Relaxed structures: I41/a BaWO4(001) on C2/m BiSe2(100)

3 cells of BaWO4(001) on 2 of BiSe2(100), with [110] along [010]; the film is strained by +4.9% and +2.0% in the plane and −3.5% along its normal. The learned potential PET-MAD placed the film on the substrate, for up to three pairs of terminations. DFT then relaxed up to 6 Å on each side of the interface, with the rest of the substrate held and the rest of the film rigid, and the same atoms of each slab alone.

The interface (18 Ba, 32 Bi, 72 O, 64 Se and 18 W atoms), relaxed in r2SCAN+rVV10:
204
Lattice="-8.3243 0 0 -4.1622 -12.1382 0 0 0 60.48" pbc="T T F"
Se -8.303 -11.641 7.844
Se -4.141 -11.641 7.844
Bi -10.932 -7.872 8.58
Bi -6.77 -7.872 8.58
Se -10.04 -5.537 9.052
Se -5.878 -5.537 9.052
Bi -6.217 -0.064 9.633
Bi -2.055 -0.064 9.633
Se -8.309 -2.194 9.803
Se -4.147 -2.194 9.803
Se -8.895 -8.065 10.453
Se -4.733 -8.065 10.453
Se -8.311 -10.218 11.443
Se -4.149 -10.218 11.443
Se -8.312 -3.223 11.953
Se -4.15 -3.223 11.953
Bi -6.222 -5.235 12.333
Bi -2.059 -5.235 12.333
Se -6.281 -0.433 13.033
Se -2.118 -0.433 13.033
Bi -10.405 -9.893 13.572
Bi -6.243 -9.893 13.572
Se -8.324 -6.965 13.723
Se -4.162 -6.965 13.723
Se -6.243 -4.004 14.805
Se -2.081 -4.004 14.805
Bi -8.324 -1.076 14.955
Bi -4.162 -1.076 14.955
Se -8.324 -10.545 15.526
Se -4.162 -10.545 15.526
Bi -8.324 -5.651 16.115
Bi -4.162 -5.651 16.115
Se -10.405 -7.713 16.455
Se -6.243 -7.713 16.455
Se -6.243 -0.873 17.109
Se -2.081 -0.873 17.109
Se -6.243 -3.046 18.074
Se -2.081 -3.046 18.074
Se -10.405 -8.345 18.728
Se -6.243 -8.345 18.728
Bi -8.324 -10.407 19.068
Bi -4.162 -10.407 19.068
Se -8.324 -5.513 19.656
Se -4.162 -5.513 19.656
Bi -8.324 -2.844 20.227
Bi -4.162 -2.844 20.227
Se -10.405 -12.054 20.378
Se -6.243 -12.054 20.378
Se -8.324 -9.093 21.46
Se -4.162 -9.093 21.46
Bi -10.405 -6.165 21.611
Bi -6.243 -6.165 21.611
Se -6.243 -3.496 22.182
Se -2.081 -3.496 22.182
Bi -10.405 -10.74 22.77
Bi -6.243 -10.74 22.77
Se -8.324 -0.664 23.11
Se -4.162 -0.664 23.11
Se -8.324 -5.962 23.764
Se -4.162 -5.962 23.764
Se -8.324 -8.136 24.73
Se -4.162 -8.136 24.73
Se -8.324 -1.296 25.384
Se -4.162 -1.296 25.384
Bi -6.243 -3.358 25.723
Bi -2.081 -3.358 25.723
Se -10.405 -10.602 26.312
Se -6.243 -10.602 26.312
Bi -10.405 -7.933 26.883
Bi -6.243 -7.933 26.883
Se -8.324 -5.005 27.034
Se -4.162 -5.005 27.034
Se -6.243 -2.044 28.115
Se -2.081 -2.044 28.115
Bi -8.324 -11.254 28.266
Bi -4.162 -11.254 28.266
Se -8.324 -8.556 28.76
Se -4.101 -8.595 28.862
Bi -8.285 -3.731 29.441
Bi -4.135 -3.724 29.436
Se -6.234 -5.757 29.823
Se -2.1 -5.745 29.974
Se -10.336 -11.079 30.348
Se -6.228 -10.956 30.504
Se -5.166 -0.913 31.247
Se -0.537 -1.38 31.687
Se -6.724 -6.566 31.99
Bi -9.179 -8.773 32.071
Bi -4.951 -8.796 32.1
Se -2.52 -6.506 32.183
Se -8.087 -3.459 32.629
Bi -2.809 -0.354 32.827
Se -3.821 -3.065 33.19
Se -11.093 -9.826 33.735
Bi -6.171 -1.907 33.726
Se -7.066 -9.42 33.834
O -4.601 -0.172 35.513
O -5.921 -11.846 35.639
O -4.736 -7.622 35.686
O -10.187 -7.084 35.709
O -6.175 -3.279 35.672
O -8.992 -3.805 35.799
Ba -7.486 -7.6 36.513
W -7.425 -11.859 36.591
Ba -11.644 -11.55 36.552
Ba -3.304 -3.657 36.555
W -3.275 -7.517 36.669
W -7.566 -3.563 36.781
O -7.803 -10.284 37.389
O -11.285 -9.084 37.542
O -3.581 -6.089 37.741
O -7.178 -5.084 37.658
O -7.819 -2.034 37.687
O -3.06 -1.109 37.711
O -5.034 -11.09 38.561
O -5.818 -8.21 38.584
O -9.16 -7.076 38.608
O -1.561 -4.141 38.581
O -5.062 -3.02 38.573
O -5.79 -0.101 38.578
Ba -9.523 -9.661 39.547
W -5.4 -9.647 39.563
W -9.558 -5.612 39.564
Ba -5.403 -5.613 39.619
W -5.403 -1.557 39.557
Ba -1.251 -1.548 39.63
O -6.81 -10.034 40.582
O -3.984 -9.266 40.573
O -2.648 -5.988 40.582
O -8.146 -5.22 40.573
O -6.81 -1.942 40.582
O -3.984 -1.174 40.573
O -4.732 -12.06 41.626
O -10.229 -11.289 41.63
O -8.894 -8.014 41.626
O -6.066 -7.243 41.63
O -4.732 -3.968 41.626
O -1.904 -3.197 41.63
W -11.644 -11.676 42.641
Ba -7.48 -11.676 42.617
W -7.481 -7.63 42.641
Ba -3.317 -7.63 42.617
Ba -7.48 -3.584 42.617
W -3.319 -3.584 42.641
O -3.717 -10.23 43.628
O -7.091 -9.075 43.631
O -7.879 -6.184 43.628
O -2.929 -5.029 43.631
O -3.717 -2.138 43.628
O -7.091 -0.983 43.631
O -9.17 -11.099 44.636
O -9.957 -8.208 44.638
O -5.008 -7.053 44.636
O -5.795 -4.162 44.638
O -9.17 -3.007 44.636
O -1.633 -0.116 44.638
W -9.561 -9.653 45.625
W -5.399 -5.607 45.625
W -1.237 -1.561 45.625
Ba -5.399 -9.654 45.65
Ba -9.561 -5.608 45.65
Ba -5.399 -1.562 45.65
O -10.973 -10.034 46.644
O -8.146 -9.266 46.636
O -6.81 -5.988 46.644
O -3.984 -5.22 46.636
O -2.648 -1.942 46.644
O -8.146 -1.174 46.636
O -8.894 -12.06 47.688
O -6.066 -11.289 47.692
O -4.732 -8.014 47.688
O -10.229 -7.243 47.692
O -8.894 -3.968 47.688
O -6.066 -3.197 47.692
Ba -11.642 -11.678 48.681
W -7.481 -11.678 48.703
Ba -7.48 -7.632 48.681
W -3.319 -7.631 48.703
W -7.481 -3.585 48.703
Ba -3.318 -3.586 48.681
O -7.878 -10.223 49.674
O -11.255 -9.087 49.675
O -3.715 -6.177 49.674
O -7.093 -5.041 49.675
O -7.878 -2.131 49.674
O -2.931 -0.995 49.675
O -5.09 -11.179 50.711
O -5.723 -8.136 50.718
O -9.252 -7.133 50.711
O -1.561 -4.09 50.718
O -5.09 -3.087 50.711
O -5.723 -0.044 50.718
Ba -9.569 -9.658 51.717
W -5.404 -9.659 51.653
W -9.567 -5.613 51.653
Ba -5.407 -5.612 51.717
W -5.404 -1.567 51.653
Ba -1.244 -1.566 51.717
O -6.847 -9.909 52.641
O -3.959 -9.408 52.637
O -2.685 -5.863 52.641
O -8.122 -5.361 52.637
O -6.847 -1.817 52.641
O -3.959 -1.315 52.637

The strained slab of I41/a BaWO4(001) alone (18 Ba, 72 O and 18 W atoms), relaxed in r2SCAN+rVV10:
108
Lattice="-8.3243 0 0 -4.1622 -12.1382 0 0 0 30.24" pbc="T T F"
O -8.907 -11.911 6.662
O -6.051 -11.415 6.664
O -4.742 -7.884 6.662
O -10.21 -7.385 6.661
O -8.908 -3.827 6.653
O -6.049 -3.329 6.654
Ba -11.642 -11.659 7.559
Ba -7.477 -7.636 7.56
Ba -3.317 -3.578 7.555
W -7.479 -11.668 7.666
W -3.314 -7.628 7.664
W -7.479 -3.578 7.656
O -7.785 -10.142 8.602
O -11.333 -9.152 8.601
O -3.624 -6.098 8.59
O -7.172 -5.103 8.588
O -7.785 -2.054 8.589
O -3.009 -1.058 8.595
O -5.018 -11.106 9.575
O -5.776 -8.187 9.574
O -9.18 -7.059 9.574
O -1.617 -4.143 9.574
O -5.016 -3.013 9.575
O -5.776 -0.097 9.573
W -5.394 -9.646 10.55
W -9.556 -5.599 10.549
W -5.394 -1.554 10.549
Ba -9.558 -9.646 10.583
Ba -5.392 -5.602 10.58
Ba -1.236 -1.554 10.581
O -6.805 -10.028 11.567
O -3.978 -9.259 11.559
O -2.643 -5.981 11.567
O -8.14 -5.213 11.559
O -6.805 -1.935 11.567
O -3.978 -1.167 11.559
O -4.727 -12.053 12.612
O -10.223 -11.283 12.616
O -8.889 -8.007 12.612
O -6.061 -7.237 12.616
O -4.727 -3.961 12.612
O -1.899 -3.191 12.616
W -11.638 -11.669 13.627
Ba -7.474 -11.669 13.603
W -7.476 -7.623 13.627
Ba -3.312 -7.623 13.603
Ba -7.474 -3.577 13.603
W -3.314 -3.577 13.627
O -3.712 -10.223 14.613
O -7.085 -9.069 14.617
O -7.874 -6.177 14.613
O -2.923 -5.023 14.617
O -3.712 -2.131 14.613
O -7.085 -0.977 14.617
O -9.165 -11.093 15.622
O -9.952 -8.201 15.624
O -5.003 -7.047 15.622
O -5.79 -4.155 15.624
O -9.165 -3.001 15.622
O -1.627 -0.109 15.624
W -9.555 -9.647 16.611
Ba -5.393 -9.648 16.636
Ba -9.555 -5.601 16.636
W -5.393 -5.601 16.611
Ba -5.393 -1.555 16.636
W -1.231 -1.554 16.611
O -10.967 -10.028 17.63
O -8.14 -9.259 17.622
O -6.805 -5.981 17.63
O -3.978 -5.213 17.622
O -2.643 -1.935 17.63
O -8.14 -1.167 17.622
O -8.889 -12.053 18.674
O -6.061 -11.283 18.678
O -4.727 -8.007 18.674
O -10.223 -7.237 18.678
O -8.889 -3.961 18.674
O -6.061 -3.191 18.678
Ba -11.636 -11.672 19.667
W -7.476 -11.671 19.688
Ba -7.474 -7.626 19.667
W -3.313 -7.625 19.688
W -7.476 -3.579 19.688
Ba -3.312 -3.579 19.667
O -7.872 -10.217 20.66
O -11.25 -9.081 20.66
O -3.71 -6.171 20.66
O -7.088 -5.035 20.66
O -7.872 -2.125 20.66
O -2.926 -0.989 20.66
O -5.085 -11.172 21.697
O -5.718 -8.13 21.704
O -9.247 -7.126 21.697
O -1.555 -4.084 21.704
O -5.085 -3.08 21.697
O -5.718 -0.038 21.704
W -5.399 -9.653 22.639
W -9.561 -5.607 22.639
W -5.399 -1.561 22.639
Ba -9.563 -9.651 22.702
Ba -5.401 -5.605 22.702
Ba -1.239 -1.559 22.702
O -6.842 -9.902 23.627
O -3.954 -9.401 23.623
O -2.68 -5.856 23.627
O -8.116 -5.355 23.623
O -6.842 -1.81 23.627
O -3.954 -1.309 23.623
